Relaxed structures: amorphous SiO2/HfO2 with an oxide layer of 75% C and 25% Ge

Each slab has the added oxide between SiO2 below and HfO2 above. Learned potentials melted, quenched and relaxed it. DFT then relaxed only its middle, for up to 12 steps.

A slab (C6Ge2Hf24O112Si24), relaxed in r2SCAN:
168
Lattice="10.5 0 0 0 10.5 0 0 0 31" pbc="T T F"
O 8.882 0.385 5.43
O 0.942 1.291 5.524
O 6.196 0.616 5.742
O 3.593 0.827 5.657
O 0.524 9.231 5.653
O 0.556 6.672 5.884
Si 10.387 0.167 6.01
O 7.774 2.646 6.223
O 2.601 3.229 6.165
Si 7.65 1.052 6.276
Si 2.325 1.642 6.266
O 9.667 4.363 6.381
O 2.803 8.039 6.389
Si 1.197 8.036 6.505
Si 4.857 0.524 6.641
O 7.023 5.058 6.646
O 5.389 7.23 6.572
Si 8.195 3.984 7.002
O 4.294 5.002 6.977
Si 0.125 5.529 6.951
Si 5.708 5.776 7.234
Si 4.173 8.086 7.25
O 4.696 9.592 7.342
Si 2.924 4.26 7.381
O 10.269 0.291 7.62
O 1.544 5.079 7.611
O 7.701 0.554 7.828
O 2.305 1.253 7.869
O 4.858 1.587 7.899
O 9.619 6.216 8.045
O 0.794 8.129 8.103
O 8.791 8.791 8.525
Si 8.999 10.402 8.53
O 8.339 3.732 8.599
O 3.883 7.493 8.743
Si 3.509 1.893 8.776
O 3.242 3.494 8.786
O 5.988 5.991 8.821
Si 9.894 7.629 8.781
Si 5.136 7.129 9.744
O 9.25 0.403 10.015
O 3.539 1.143 10.162
Si 8.654 3.571 10.199
O 6.311 8.188 10.176
O 9.995 7.293 10.34
O 10.174 3.058 10.637
O 7.697 2.35 10.8
O 8.472 5.054 10.879
O 4.238 7.085 11.136
Si 8.348 0.898 11.265
Si 9.233 6.39 11.454
Si 3.017 0.819 11.643
Si 6.928 8.563 11.658
O 7.426 10.126 11.664
O 1.464 1.336 11.818
O 3.359 9.733 11.882
Si 0.132 2.271 12.025
O 8.083 7.446 12.024
O 0.013 5.863 12.343
Si 4.076 8.288 12.265
O 9.416 1.263 12.437
O 2.488 4.208 12.541
O 3.893 1.825 12.574
O 5.644 8.541 12.687
Si 1.043 4.844 13.089
O 0.224 3.422 13.195
Si 3.399 3.125 13.388
O 3.12 7.701 13.43
O 4.75 3.875 13.894
O 1.578 5.709 14.374
O 6.362 1.009 14.611
O 2.533 2.478 14.611
O 6.804 5.574 14.567
Si 2.657 6.878 14.749
O 8.789 6.545 14.886
Ge 5.224 5.037 15.074
C 7.784 6.101 15.386
O 4.059 6.275 15.363
O 8.87 3.33 15.6
C 6.718 1.169 15.716
O 2.097 7.808 15.935
Ge 2.561 2.274 16.323
O 5.873 8.562 16.358
C 9.345 3.864 16.5
O 2.929 4.022 16.711
O 5.167 4.239 16.7
O 7.495 6.003 16.655
O 7.077 1.348 16.82
O 0.95 1.959 16.883
O 3.726 1.254 17.068
C 4.969 8.462 17.058
C 4.013 4.345 17.342
O 8.527 9.341 17.253
O 0.219 9.849 17.339
O 9.813 4.421 17.411
C 9.721 8.986 17.36
O 10.117 7.775 17.567
Hf 1.745 8.257 17.832
O 4.049 8.351 17.764
O 3.963 4.742 18.503
Hf 0.656 1.108 18.616
Hf 7.985 6.204 18.639
O 5.7 10.273 18.924
O 6.071 6.223 19.047
O 9.108 0.833 19.061
Hf 4.242 1.117 19.101
O 2.049 6.872 19.09
O 2.13 9.953 19.103
O 5.369 2.667 19.234
Hf 7.594 9.968 19.16
O 2.331 2.173 19.253
O 8.099 8.069 19.484
O 7.736 4.405 19.581
O 9.807 6.072 19.753
Hf 5.604 4.502 19.874
O 10.497 2.624 20.148
O 10.403 9.606 20.554
Hf 9.366 4.374 20.906
Hf 2.367 6.253 20.986
Hf 9.519 7.74 20.987
O 3.678 0.959 21.095
Hf 9.482 1.01 21.139
O 3.86 4.613 21.073
Hf 1.978 2.73 21.155
O 3.485 8.047 21.211
Hf 1.932 9.548 21.228
O 7.828 10.131 21.177
O 1.087 4.606 21.306
O 8.217 2.646 21.465
O 8.162 6.194 21.518
O 0.99 7.642 21.584
O 1.062 0.982 21.674
O 5.531 2.793 22.441
O 5.532 6.238 22.45
O 5.477 9.746 22.567
O 8.951 8.152 22.938
Hf 4.543 0.999 23.021
O 3.021 2.8 23.028
O 9.031 4.435 22.971
Hf 4.519 8 23.034
O 8.94 0.876 23.07
Hf 4.555 4.517 23.12
O 3.061 6.203 23.075
O 2.97 9.768 23.063
Hf 7.442 2.753 23.358
Hf 7.441 6.256 23.358
Hf 7.441 9.754 23.361
O 6.551 1.004 23.983
O 0.527 2.744 24.014
O 6.553 4.504 23.976
O 0.526 6.25 24.017
O 6.551 8.004 23.985
O 0.525 9.748 24.026
Hf 9.963 1.002 24.731
Hf 9.965 4.502 24.718
Hf 9.963 8.002 24.726
O 3.604 1 24.904
O 3.606 4.504 24.902
O 3.608 8.002 24.914
Hf 2.277 2.749 24.951
Hf 2.278 6.251 24.953
Hf 2.278 9.748 24.956
O 8.749 2.752 25.077
O 8.747 6.246 25.073
O 8.747 9.748 25.084
O 1.238 1.002 25.8
O 1.238 4.497 25.791
O 1.237 7.997 25.798

A slab (C6Ge2Hf24O112Si24), relaxed in r2SCAN:
168
Lattice="10.5 0 0 0 10.5 0 0 0 30" pbc="T T F"
O 8.595 2.858 5.176
O 10.207 0.818 5.441
O 0.786 3.398 5.353
O 5.875 2.416 5.498
O 2.65 5.409 5.515
O 3.262 2.797 5.651
O 3.583 8.041 5.725
O 1.741 9.798 5.717
Si 10.053 2.413 5.779
O 4.184 0.282 5.937
Si 7.246 3.088 6.078
Si 2.167 3.931 6.056
O 9.866 8.601 6.135
Si 4.482 1.883 6.182
O 5.073 6.066 6.289
Si 3.532 6.531 6.329
O 7.477 7.368 6.326
Si 3.209 9.513 6.312
Si 0.245 10.005 6.251
O 7.181 4.684 6.36
Si 6.567 6.095 6.863
Si 8.673 8.107 7.159
O 10.048 2.59 7.389
O 7.49 2.323 7.487
O 2.063 4.099 7.69
O 4.572 2.184 7.771
O 2.935 6.519 7.849
O 0.291 10.341 7.841
O 3.147 9.309 7.915
O 8.343 9.506 7.954
Si 8.811 2.454 8.409
O 8.938 7.068 8.428
O 6.499 6.269 8.484
Si 2.335 5.307 8.761
Si 9.527 10.202 8.851
Si 4.872 1.643 9.243
O 4.923 0.025 9.31
O 8.998 1.146 9.325
O 8.793 3.753 9.328
Si 3.706 9.46 9.406
O 0.971 5.717 9.55
Si 7.676 6.804 9.48
O 6.279 2.167 9.841
O 3.398 4.966 9.956
O 9.985 9.389 10.14
O 4.305 8.15 10.166
O 7.362 8.221 10.21
O 3.722 2.122 10.277
O 2.498 9.989 10.353
O 7.808 5.68 10.65
Si 8.553 4.237 10.839
Si 0.552 5.798 11.127
O 7.24 0.247 11.408
Si 6.756 1.805 11.353
O 9.976 4.641 11.507
O 10.483 7.249 11.495
Si 3.361 5.131 11.584
Si 10.148 8.811 11.631
Si 7.288 9.121 11.574
O 7.815 3.029 11.679
Si 4.515 7.93 11.779
O 0.063 1.828 11.869
Si 3.886 2.163 11.897
O 1.871 5.579 12.023
Si 2.396 10.01 11.977
O 4.376 6.329 12.059
O 5.434 1.853 12.3
O 3.603 3.704 12.319
O 5.945 8.534 12.291
O 8.701 8.911 12.378
O 0.852 9.631 12.378
O 2.902 0.986 12.496
O 3.356 8.808 12.527
C 10.438 1.996 13.011
O 10.314 2.149 14.152
O 10.466 8.368 15.132
C 0.92 9.023 15.167
O 1.88 9.68 15.165
O 5.919 3.652 15.518
O 7.849 9.863 15.909
O 3.484 5.615 16.046
C 3.884 6.69 16.031
O 4.307 7.771 16.019
O 10.069 4.485 16.431
C 7.542 8.959 16.52
C 5.841 3.372 16.667
O 4.617 2.585 16.858
C 0.535 4.25 17.005
O 7.217 8.025 17.12
O 1.524 4.003 17.584
O 2.023 7.982 17.605
O 6.621 3.592 17.682
O 4.561 10.269 17.717
O 2.211 0.405 18.023
Ge 3.047 9.332 18.022
Ge 4.106 1.515 18.127
O 5.391 1.764 19.433
O 2.991 2.394 19.367
O 9.62 7.57 19.39
O 8.412 9.683 19.365
O 5.236 5.261 19.46
O 0.246 5.455 19.479
O 7.855 5.766 19.478
Hf 1.182 7.409 19.452
Hf 7.566 7.775 19.491
O 7.988 2.225 19.649
O 0.362 2.363 19.724
Hf 6.84 4.053 19.701
O 3.203 8.685 19.716
O 6.013 9.138 19.813
O 0.715 9.44 19.755
Hf 1.544 0.73 19.962
Hf 1.598 4.073 20.043
Hf 7.058 0.487 20.066
O 2.581 5.993 20.112
Hf 9.408 5.87 21.016
Hf 4.284 5.575 21.094
Hf 4.508 9.247 21.13
Hf 9.646 9.26 21.087
O 3.14 0.475 21.164
Hf 4.261 2.211 21.176
Hf 9.394 2.345 21.181
O 8.347 4.107 21.25
O 3.069 3.845 21.437
O 8.179 7.666 21.378
O 8.362 0.497 21.538
O 5.668 3.801 21.515
O 5.639 0.501 21.636
O 0.335 0.555 21.634
O 0.356 4.035 21.633
O 5.133 7.389 21.6
O 0.41 7.457 21.56
O 4.433 2.218 23.272
O 9.683 2.223 23.266
O 4.429 5.721 23.27
O 9.678 5.723 23.267
O 4.432 9.221 23.273
O 9.681 9.215 23.269
O 1.709 2.216 23.468
O 6.96 2.218 23.459
O 1.707 5.718 23.472
O 6.956 5.718 23.46
O 1.708 9.211 23.471
O 6.958 9.218 23.46
Hf 5.842 7.467 23.749
Hf 0.596 0.465 23.753
Hf 5.842 0.468 23.754
Hf 0.594 3.967 23.753
Hf 5.843 3.967 23.75
Hf 0.592 7.465 23.759
Hf 8.43 2.218 24.849
Hf 3.18 2.215 24.857
Hf 3.181 5.715 24.858
Hf 8.427 5.717 24.851
Hf 3.18 9.214 24.86
Hf 8.427 9.216 24.852
O 4.473 0.47 25.229
O 9.721 0.47 25.22
O 4.473 3.966 25.223
O 9.721 3.969 25.222
O 4.476 7.467 25.226
O 9.721 7.466 25.231
O 2.031 0.463 25.282
O 7.281 0.468 25.277
O 2.031 3.966 25.284
O 7.279 3.967 25.277
O 2.033 7.465 25.29
O 7.28 7.468 25.275

A slab (C6Ge2Hf24O112Si24), relaxed in r2SCAN:
168
Lattice="10.5 0 0 0 10.5 0 0 0 30" pbc="T T F"
O 2.804 2.815 5.239
O 8.186 3.61 5.22
O 4.209 0.537 5.45
O 5.684 2.677 5.386
O 9.304 6.249 5.476
O 7.726 0.898 5.604
O 0.268 4.088 5.56
O 0.856 7.983 5.661
Si 4.201 2.12 5.812
Si 7.235 2.443 5.895
Si 9.264 4.665 5.893
O 8.827 8.846 5.903
O 6.186 9.282 5.882
O 3.549 8.567 5.97
Si 1.425 3.113 6.13
Si 9.853 7.605 6.213
Si 4.667 9.713 6.27
Si 7.643 9.903 6.295
O 0.707 1.694 6.524
Si 2.077 8.446 6.645
O 1.689 9.894 7.25
O 4.124 2.274 7.418
O 8.797 4.752 7.448
O 7.365 2.613 7.517
O 1.978 3.761 7.516
Si 0.971 0.713 7.807
O 10.065 7.369 7.839
O 2.145 7.383 7.878
O 4.688 10.034 7.859
O 7.71 10.076 7.906
Si 2.926 2.761 8.385
Si 7.881 3.848 8.434
O 10.11 0.345 8.57
O 1.993 1.491 8.815
Si 0.854 7.152 8.842
O 6.543 4.553 9.052
Si 8.669 10.399 9.161
Si 4.759 10.153 9.437
O 3.582 3.541 9.575
O 0.91 5.703 9.589
O 8.864 3.567 9.685
O 8.026 1.058 10.097
O 4.89 1.156 10.052
O 0.868 8.226 10.065
O 6.012 9.365 10.108
O 3.441 9.502 10.134
O 6.316 6.842 10.239
O 8.831 9.132 10.16
Si 6.249 5.263 10.485
Si 3.654 3.904 11.122
O 4.796 5.039 11.165
Si 1.008 5.305 11.175
Si 6.063 8.127 11.16
Si 8.792 3.958 11.263
O 2.157 4.256 11.549
O 7.409 4.773 11.518
Si 7.982 1.279 11.712
Si 4.936 1.359 11.679
O 10.083 4.795 11.685
Si 0.951 8.084 11.687
Si 8.707 9.039 11.784
Si 3.557 9.289 11.751
O 1.411 6.592 12.034
O 4.653 8.099 11.981
O 8.806 2.596 12.119
O 4.129 2.691 12.059
O 6.455 1.46 12.191
O 7.327 8.285 12.154
O 2.079 9.045 12.318
O 8.669 0.018 12.433
O 4.18 0.129 12.417
O 10.01 8.309 12.362
O 1.991 1.292 14.779
O 5.498 5.554 14.811
O 6.197 8.736 14.837
C 3.037 1.793 14.851
O 4.076 2.313 14.924
O 7.179 3.963 14.948
C 6.345 4.763 14.888
C 5.251 9.301 15.178
O 4.303 9.874 15.508
O 0.086 3.301 15.562
O 2.564 6.883 15.916
O 6.708 1.086 16.013
O 7.921 6.9 16.436
C 10.362 2.608 16.473
C 2.662 5.913 16.535
C 5.896 1.364 16.785
O 2.765 4.943 17.177
O 10.145 1.877 17.37
O 5.051 1.657 17.534
Ge 9.336 6.926 17.513
O 10.111 5.419 17.735
Ge 6.668 6.945 17.677
O 10.093 8.439 17.709
O 5.732 5.54 17.907
O 5.724 8.345 17.915
O 8.079 6.942 18.994
O 0.98 0.056 19.42
O 0.983 3.343 19.438
O 6.176 0.03 19.534
O 8.956 0.032 19.543
O 6.17 3.343 19.532
O 3.684 3.357 19.499
O 3.682 10.488 19.485
O 8.957 3.375 19.569
O 3.809 6.942 19.596
Hf 4.862 5.009 19.671
Hf 10.351 4.975 19.728
O 0.585 6.944 19.741
Hf 4.87 8.86 19.683
Hf 10.349 8.928 19.684
Hf 5.037 1.687 19.9
Hf 10.259 1.7 19.866
O 6.439 5.386 20.934
Hf 2.361 3.405 21.031
Hf 7.576 3.45 20.99
Hf 2.301 6.943 21.009
O 6.439 8.5 20.952
Hf 7.589 10.435 20.986
Hf 2.358 10.473 21.023
Hf 7.69 6.941 21.088
O 1.277 5.122 21.227
O 1.27 8.766 21.206
O 1.186 1.688 21.34
O 6.487 1.688 21.363
O 9.003 5.265 21.38
O 9.005 8.626 21.356
O 3.753 1.679 21.497
O 8.992 1.689 21.493
O 3.759 5.121 21.472
O 3.751 8.752 21.477
O 2.603 3.434 23.134
O 7.854 3.442 23.138
O 2.609 6.94 23.134
O 7.857 6.939 23.139
O 2.607 10.446 23.138
O 7.858 10.439 23.138
O 5.132 3.438 23.331
O 10.382 3.44 23.334
O 5.135 6.94 23.335
O 10.385 6.938 23.328
O 5.137 10.44 23.329
O 10.384 10.439 23.336
Hf 4.018 1.688 23.622
Hf 9.27 1.689 23.622
Hf 4.021 5.189 23.617
Hf 9.268 5.189 23.622
Hf 4.022 8.691 23.619
Hf 9.271 8.688 23.622
Hf 1.356 3.438 24.721
Hf 6.603 3.438 24.722
Hf 1.357 6.937 24.717
Hf 6.607 6.938 24.725
Hf 1.356 10.439 24.723
Hf 6.605 10.439 24.722
O 0.207 1.69 25.149
O 2.649 1.69 25.097
O 5.456 1.688 25.148
O 7.897 1.691 25.093
O 0.209 5.191 25.147
O 2.651 5.188 25.088
O 5.458 5.189 25.146
O 7.9 5.191 25.097
O 0.209 8.686 25.148
O 2.651 8.691 25.089
O 5.459 8.692 25.15
O 7.901 8.689 25.095

A slab (C6Ge2Hf24O112Si24), relaxed in r2SCAN:
168
Lattice="10.5 0 0 0 10.5 0 0 0 30" pbc="T T F"
O 7.322 1.73 5.28
O 6.641 9.567 5.36
O 9.236 10.458 5.389
O 7.495 7.1 5.546
O 0.609 8.67 5.505
O 7.77 4.581 5.598
O 1.306 0.767 5.749
Si 7.697 0.242 5.832
O 10.034 6.24 5.811
O 4.83 7.526 5.948
O 2.22 6.694 6.005
Si 0.179 10.134 6.043
Si 6.352 8.117 6.092
O 3.028 2.708 6.219
Si 7.357 3.101 6.187
Si 8.454 5.959 6.188
O 4.219 4.967 6.308
Si 0.727 7.261 6.306
Si 3.73 6.478 6.572
O 5.844 3.1 6.804
Si 1.938 1.7 6.921
Si 4.263 3.494 6.975
O 8.655 2.882 7.115
O 7.672 0.173 7.466
O 0.671 2.4 7.721
O 6.643 8.289 7.675
O 0.143 10.117 7.674
O 8.443 6.073 7.821
O 0.541 7.594 7.906
O 2.887 0.908 8.007
O 3.634 6.554 8.17
Si 9.725 2.888 8.303
Si 7.491 9.409 8.475
O 3.903 3.24 8.567
Si 0.024 8.908 8.754
O 10.012 4.357 8.937
O 8.909 8.859 9.054
Si 3.451 1.807 9.303
Si 9.086 5.688 9.274
O 9.086 1.871 9.386
O 6.493 9.854 9.607
Si 3.718 6.778 9.723
O 10.138 6.673 10.042
O 0.91 9.375 10.015
O 4.764 1.239 10.128
O 4.54 8.117 10.109
O 2.214 6.991 10.225
O 2.171 1.91 10.362
O 7.905 5.708 10.409
O 4.378 5.563 10.577
Si 6.02 0.345 10.75
Si 8.604 2.045 10.923
Si 0.886 6.65 11.046
O 7.815 3.402 11.142
O 7.422 0.985 11.264
O 1.121 5.176 11.638
Si 1.413 9.296 11.562
Si 1.175 1.796 11.674
O 10.066 2.112 11.657
Si 4.464 8.621 11.652
Si 7.679 4.847 11.792
O 2.979 9.184 11.879
O 5.453 9.865 11.928
O 0.723 7.904 12.107
O 1.115 0.253 12.226
Si 4.705 5.705 12.168
O 6.198 5.129 12.417
O 4.708 7.298 12.581
O 1.798 2.877 12.729
Si 1.898 4.493 12.884
O 8.871 5.103 12.893
O 3.463 4.974 12.969
O 9.005 9.931 13.438
O 7.485 2.619 13.661
O 0.99 4.984 14.158
O 3.465 0.78 14.303
C 9.467 10.48 14.337
Ge 9.73 4.691 14.364
C 2.74 10.416 14.567
C 7.137 2.242 14.755
O 2.024 9.539 14.846
O 7.134 0.932 15.13
O 9.815 3.151 15.171
O 9.991 0.464 15.268
O 9.054 5.878 15.509
O 6.951 8.22 15.658
O 6.76 3.019 15.758
O 3.417 4.321 15.915
O 4.181 8.231 16.159
C 2.357 4.278 16.365
C 7.772 8.543 16.393
C 3.479 7.589 16.798
O 1.51 1.484 16.932
Hf 10.183 2.251 16.891
O 1.308 4.245 16.877
Hf 6.564 1.389 17.036
O 8.627 8.899 17.12
O 4.61 1.213 17.153
Ge 9.007 5.661 17.231
O 2.735 6.938 17.44
O 8.886 3.954 17.626
O 8.637 1.244 17.738
O 10.41 6.406 17.938
Hf 2.985 1.257 18.163
O 7.782 6.437 18.217
O 6.61 10.365 18.489
O 6.607 2.672 18.649
O 5.04 6.528 18.679
O 0.027 10.114 18.83
O 0.058 2.778 18.947
O 3.268 3.099 19.01
O 3.246 9.895 18.97
Hf 8.563 10.045 19.305
Hf 8.467 3.188 19.476
Hf 3.332 6.529 19.708
Hf 6.618 6.544 19.796
Hf 5.199 3.21 19.916
O 1.721 5.234 19.892
Hf 0.07 6.558 19.868
O 1.719 7.801 19.933
Hf 5.234 9.832 19.858
O 6.946 8.567 20.061
Hf 1.377 9.8 20.109
O 1.914 1.252 20.218
Hf 1.455 3.223 20.165
O 6.921 4.519 20.183
O 4.723 1.259 20.396
O 8.727 1.256 20.411
O 9.554 4.786 20.425
O 9.561 8.301 20.412
O 4.243 4.896 20.535
O 4.276 8.157 20.527
O 0.32 3.021 22.061
O 5.568 3.026 22.054
O 0.321 6.526 22.06
O 5.569 6.522 22.052
O 0.321 10.023 22.065
O 5.57 10.023 22.054
O 3.039 3.023 22.246
O 8.292 6.527 22.249
O 3.042 10.026 22.247
O 8.293 3.025 22.254
O 3.043 6.524 22.254
O 8.295 10.023 22.255
Hf 4.159 1.275 22.534
Hf 9.41 1.274 22.546
Hf 4.156 4.773 22.536
Hf 9.406 4.777 22.54
Hf 4.159 8.275 22.534
Hf 9.411 8.274 22.545
Hf 1.572 3.022 23.644
Hf 6.82 3.023 23.641
Hf 1.572 6.523 23.645
Hf 6.819 6.523 23.639
Hf 1.577 10.023 23.646
Hf 6.822 10.022 23.64
O 0.278 1.275 24.022
O 5.526 1.276 24.008
O 0.275 4.778 24.012
O 5.522 4.774 24.011
O 0.281 8.273 24.02
O 5.527 8.275 24.008
O 2.722 1.274 24.063
O 7.967 1.274 24.067
O 2.717 4.77 24.065
O 7.965 4.776 24.064
O 2.723 8.277 24.064
O 7.969 8.271 24.067

A slab (C6Ge2Hf24O112Si24), relaxed in r2SCAN:
168
Lattice="10.5 0 0 0 10.5 0 0 0 30" pbc="T T F"
O 9.89 1.242 5.213
O 2.17 0.05 5.254
O 4.675 0.869 5.279
O 7.197 1.579 5.456
O 4.207 8.718 5.615
O 5.341 3.475 5.734
Si 0.76 0.581 5.906
Si 3.661 10.243 5.883
Si 5.706 1.906 5.999
O 4.379 6.017 5.993
O 2.787 3.875 6.095
Si 8.631 1.666 6.206
Si 4.265 4.461 6.448
Si 4.683 7.5 6.606
O 0.191 9.733 6.613
O 1.183 1.843 6.831
O 8.65 3.185 6.795
O 0.354 4.46 6.764
O 6.298 7.531 6.867
Si 1.56 3.396 7.043
O 8.454 5.859 7.17
O 8.646 0.603 7.448
Si 9.352 4.511 7.399
O 3.704 10.429 7.509
O 5.608 1.663 7.616
Si 7.62 7.162 7.754
O 8.622 8.437 7.751
Si 9.533 9.768 7.755
O 3.813 7.754 7.961
O 4.452 4.374 8.072
Si 4.726 0.668 8.539
O 2.054 3.38 8.588
O 9.582 4.357 8.995
Si 3.276 4.275 9.198
O 5.606 9.993 9.234
O 10.183 10.042 9.206
O 2.599 5.748 9.262
O 7.125 6.847 9.25
Si 3.311 7.189 9.375
O 3.802 1.361 9.661
O 0.066 6.674 9.967
O 2.232 8.143 10.116
Si 10.123 5.146 10.307
O 4.601 6.966 10.287
O 3.966 3.88 10.6
Si 6.176 6.948 10.551
Si 0.047 10.371 10.741
O 1.579 0.408 10.848
Si 5.755 9.861 10.854
Si 3.146 0.771 11.044
Si 0.944 7.613 10.972
O 7.725 3.047 11.095
O 6.817 0.512 11.206
O 0.792 4.406 11.199
O 6.399 8.416 11.255
O 9.427 0.882 11.41
O 8.948 5.35 11.387
O 6.423 5.58 11.371
O 0.092 8.905 11.478
O 4.246 10.114 11.47
Si 7.942 1.533 11.73
Si 7.622 4.56 11.775
O 3.134 1.949 12.139
Si 3.837 3.4 12.155
O 1.407 6.705 12.246
Si 1.397 5.1 12.571
O 2.881 4.508 12.859
O 5.225 3.2 12.966
O 7.543 1.749 13.298
O 7.491 4.343 13.368
Si 6.633 3.022 13.793
O 0.513 4.861 13.907
O 7.263 7.554 13.894
C 6.628 8.519 14.028
O 9.278 9.812 14.132
O 5.988 9.477 14.165
C 10.394 9.501 14.208
O 1.012 9.201 14.303
O 5.067 5.854 14.477
O 1.689 2.699 15.204
O 6.468 2.981 15.385
Ge 0.413 3.923 15.382
O 9.333 3.254 15.525
C 5.014 5.443 15.544
O 2.694 7.104 15.639
O 9.252 7.292 15.813
O 2.586 0.799 15.96
C 1.781 1.675 16.108
C 8.497 6.484 16.143
C 1.908 7.604 16.311
O 8.057 0.701 16.523
O 7.758 5.643 16.471
O 4.924 5.034 16.636
Hf 7.919 2.646 16.696
O 0.579 4.937 16.795
O 1.113 8.119 16.996
O 0.903 1.787 17.088
O 6.801 8.383 17.154
Ge 7.733 9.818 17.482
O 6.949 3.433 18.309
O 9.423 3.015 18.553
O 3.903 9.61 18.585
O 9.146 9.689 18.588
O 4.196 3.237 18.655
Hf 0.212 4.889 18.736
O 9.488 6.656 18.744
Hf 5.418 4.677 18.841
O 4.691 6.641 18.782
Hf 5.513 8.579 18.846
O 6.635 10.366 18.799
O 1.183 10.095 18.965
Hf 0.487 1.534 19.069
O 1.585 6.334 19.19
Hf 0.397 8.271 19.228
O 1.438 3.454 19.393
Hf 8.11 3.181 20.176
O 6.97 5.037 20.228
O 7.091 8.249 20.215
Hf 2.953 10.109 20.245
Hf 3.218 2.877 20.315
Hf 3.239 6.756 20.305
Hf 8.277 6.633 20.356
Hf 8.039 10.298 20.353
O 1.876 1.346 20.491
O 9.63 1.238 20.605
O 7.156 1.553 20.599
O 1.909 8.33 20.591
O 9.587 4.817 20.668
O 4.164 4.853 20.685
O 4.314 1.244 20.784
O 9.651 8.306 20.798
O 4.443 8.378 20.767
O 3.225 3.086 22.405
O 8.476 3.08 22.401
O 3.218 6.595 22.409
O 8.47 6.59 22.402
O 3.216 10.093 22.406
O 8.466 10.091 22.399
O 0.503 3.088 22.593
O 5.753 3.088 22.593
O 0.496 6.59 22.6
O 5.745 6.591 22.603
O 0.494 10.091 22.6
O 5.744 10.089 22.601
Hf 4.632 1.34 22.888
Hf 9.882 1.34 22.885
Hf 4.636 4.837 22.89
Hf 9.887 4.835 22.884
Hf 4.629 8.341 22.894
Hf 9.881 8.341 22.886
Hf 1.969 3.088 23.987
Hf 7.22 3.085 23.984
Hf 1.967 6.59 23.991
Hf 7.22 6.588 23.986
Hf 1.965 10.091 23.99
Hf 7.217 10.088 23.986
O 0.818 1.343 24.415
O 3.26 1.34 24.363
O 6.07 1.341 24.414
O 8.51 1.335 24.359
O 0.823 4.837 24.413
O 3.264 4.839 24.358
O 6.075 4.836 24.414
O 8.515 4.834 24.352
O 0.818 8.34 24.413
O 3.259 8.345 24.366
O 6.07 8.339 24.416
O 8.511 8.34 24.357
